Relaxed crystal structures

BiCo3C9O9 (P63mc), relaxed in r2SCAN+rVV10:
{"group": "P6_3mc", "cell": {"a": 10.74, "c": 7.007}, "sites": [["Bi", "2b", "1/3", "2/3", -0.0014], ["Co", "6c", 0.2545, 0.7455, 0.3103], ["C", "6c", 0.18, 0.82, 0.1587], ["C", "6c", 0.2131, 0.7869, 0.5357], ["C", "6c", 0.4498, 0.5502, 0.3254], ["O", "6c", 0.1275, 0.8725, 0.0733], ["O", "6c", 0.1837, 0.8163, 0.6788], ["O", "6c", 0.4877, 0.5123, 0.842]]}

BiCu3Ni4O12 (Im-3), relaxed in r2SCAN+rVV10:
{"group": "Im-3", "cell": {"a": 7.179}, "sites": [["Bi", "2a", 0, 0, 0], ["Cu", "6b", 0, 0.5, 0.5], ["Ni", "8c", 0.25, 0.25, 0.25], ["O", "24g", 0, 0.1747, 0.3104]]}

Ba2AgBiO6 (Fm-3m), relaxed in r2SCAN+rVV10:
{"group": "Fm-3m", "cell": {"a": 8.4}, "sites": [["Ba", "8c", 0.25, 0.25, 0.25], ["Ag", "4b", 0.5, 0.5, 0.5], ["Bi", "4a", 0, 0, 0], ["O", "24e", 0.2497, 0, 0]]}

Ba8CaAg3Bi4O24 (Pm-3m), relaxed in r2SCAN+rVV10:
{"group": "Pm-3m", "cell": {"a": 8.436}, "sites": [["Ba", "8g", 0.2515, 0.2515, 0.2515], ["Ca", "1a", 0, 0, 0], ["Ag", "3c", 0, 0.5, 0.5], ["Bi", "1b", 0.5, 0.5, 0.5], ["Bi", "3d", 0.5, 0, 0], ["O", "6e", 0.2604, 0, 0], ["O", "6f", 0.2509, 0.5, 0.5], ["O", "12h", 0.2516, 0.5, 0]]}

Ba2CaBiO6 (Fm-3m), relaxed in r2SCAN+rVV10:
{"group": "Fm-3m", "cell": {"a": 8.619}, "sites": [["Ba", "8c", 0.25, 0.25, 0.25], ["Ca", "4b", 0.5, 0.5, 0.5], ["Bi", "4a", 0, 0, 0], ["O", "24e", 0.2404, 0, 0]]}

Ag6BiO8 (Fm-3m), relaxed in r2SCAN+rVV10:
{"group": "Fm-3m", "cell": {"a": 10.005}, "sites": [["Bi", "4a", 0, 0, 0], ["Ag", "24d", 0, 0.25, 0.25], ["O", "32f", 0.1421, 0.1421, 0.1421]]}

Ag6BiO8(CO3) (R3m), relaxed in r2SCAN+rVV10:
{"group": "R3m", "cell": {"a": 7.099, "c": 16.968}, "sites": [["Bi", "3a", 0, 0, -0.0018], ["Ag", "9b", 0.4999, 0.5001, 0], ["Ag", "9b", 0.5004, 0.4996, 0.4995], ["C", "3a", 0, 0, 0.5002], ["O", "3a", 0, 0, 0.1427], ["O", "3a", 0, 0, 0.8561], ["O", "9b", 0.8089, 0.1911, 0.0436], ["O", "9b", 0.1924, 0.8076, 0.9553], ["O", "9b", 0.1042, 0.8958, 0.5002]]}

Ag6BiO8(CO3) (Cc), relaxed in r2SCAN+rVV10:
{"group": "Cc", "cell": {"a": 12.199, "b": 7.046, "c": 12.096, "beta": 108.94}, "sites": [["Ag", "4a", 0, 0.0003, 0], ["Ag", "4a", 0.0002, 0.2565, 0.2497], ["Ag", "4a", 0.0001, 0.4988, 0.4984], ["Ag", "4a", 0.2494, 0.0065, 0.2478], ["Ag", "4a", 0.25, 0.2512, 0.9995], ["Ag", "4a", 0.2505, 0.494, 0.7515], ["Bi", "4a", 0.0011, 0.2459, 0.7504], ["C", "4a", 0.2472, 0.2564, 0.4963], ["O", "4a", 0.0718, 0.2512, 0.9636], ["O", "4a", 0.0734, 0.0415, 0.182], ["O", "4a", 0.0736, 0.4717, 0.1779], ["O", "4a", 0.1837, 0.3847, 0.4313], ["O", "4a", 0.2017, 0.1127, 0.5307], ["O", "4a", 0.2148, 0.2409, 0.8191], ["O", "4a", 0.2865, 0.2584, 0.1804], ["O", "4a", 0.3584, 0.2672, 0.5291], ["O", "4a", 0.4251, 0.0291, 0.818], ["O", "4a", 0.4272, 0.4573, 0.8197], ["O", "4a", 0.4279, 0.2489, 0.0351]]}

Ag6BiO8(CO3) (Cc), relaxed in r2SCAN:
{"group": "Cc", "cell": {"a": 12.243, "b": 7.079, "c": 12.156, "beta": 108.95}, "sites": [["Ag", "4a", 0, 0.0004, 0], ["Ag", "4a", 0.0002, 0.2557, 0.2496], ["Ag", "4a", 0, 0.4988, 0.4984], ["Ag", "4a", 0.2494, 0.0055, 0.2475], ["Ag", "4a", 0.2499, 0.2512, 0.9994], ["Ag", "4a", 0.2503, 0.495, 0.7516], ["Bi", "4a", 0.001, 0.2466, 0.7503], ["C", "4a", 0.2473, 0.2562, 0.4966], ["O", "4a", 0.0717, 0.2514, 0.9632], ["O", "4a", 0.0733, 0.0406, 0.182], ["O", "4a", 0.0733, 0.4713, 0.1779], ["O", "4a", 0.1841, 0.3839, 0.4322], ["O", "4a", 0.202, 0.1128, 0.5304], ["O", "4a", 0.2147, 0.2418, 0.8189], ["O", "4a", 0.2864, 0.2576, 0.1803], ["O", "4a", 0.358, 0.2671, 0.5293], ["O", "4a", 0.4252, 0.0296, 0.818], ["O", "4a", 0.4271, 0.4583, 0.8197], ["O", "4a", 0.428, 0.2489, 0.0353]]}

Ag6BiO8(CO3) (Imm2), relaxed in r2SCAN+rVV10:
{"group": "Imm2", "cell": {"a": 7.047, "b": 6.947, "c": 10.052}, "sites": [["Bi", "2a", 0, 0, -0.0021], ["Ag", "2b", 0, 0.5, 0.0006], ["Ag", "2b", 0, 0.5, 0.5], ["Ag", "8e", 0.2504, 0.2503, 0.2496], ["C", "2a", 0, 0, 0.506], ["O", "2a", 0, 0, 0.6334], ["O", "4c", 0.1565, 0, 0.4402], ["O", "4c", 0.2885, 0, 0.1386], ["O", "4c", 0.2902, 0, 0.8605], ["O", "4d", 0, 0.2841, 0.1446], ["O", "4d", 0, 0.2844, 0.8558]]}

Ag6BiO8(CO3) (R3m), relaxed in r2SCAN+rVV10:
{"group": "R3m", "cell": {"a": 6.612, "c": 19.498}, "sites": [["Bi", "3a", 0, 0, -0.0037], ["Ag", "9b", 0.4999, 0.5001, 0.0027], ["Ag", "9b", 0.5126, 0.4874, 0.5], ["C", "3a", 0, 0, 0.4995], ["O", "3a", 0, 0, 0.3696], ["O", "3a", 0, 0, 0.6354], ["O", "9b", 0.8488, 0.1512, 0.0599], ["O", "9b", 0.1592, 0.8408, 0.9397], ["O", "9b", 0.1121, 0.8879, 0.4996]]}
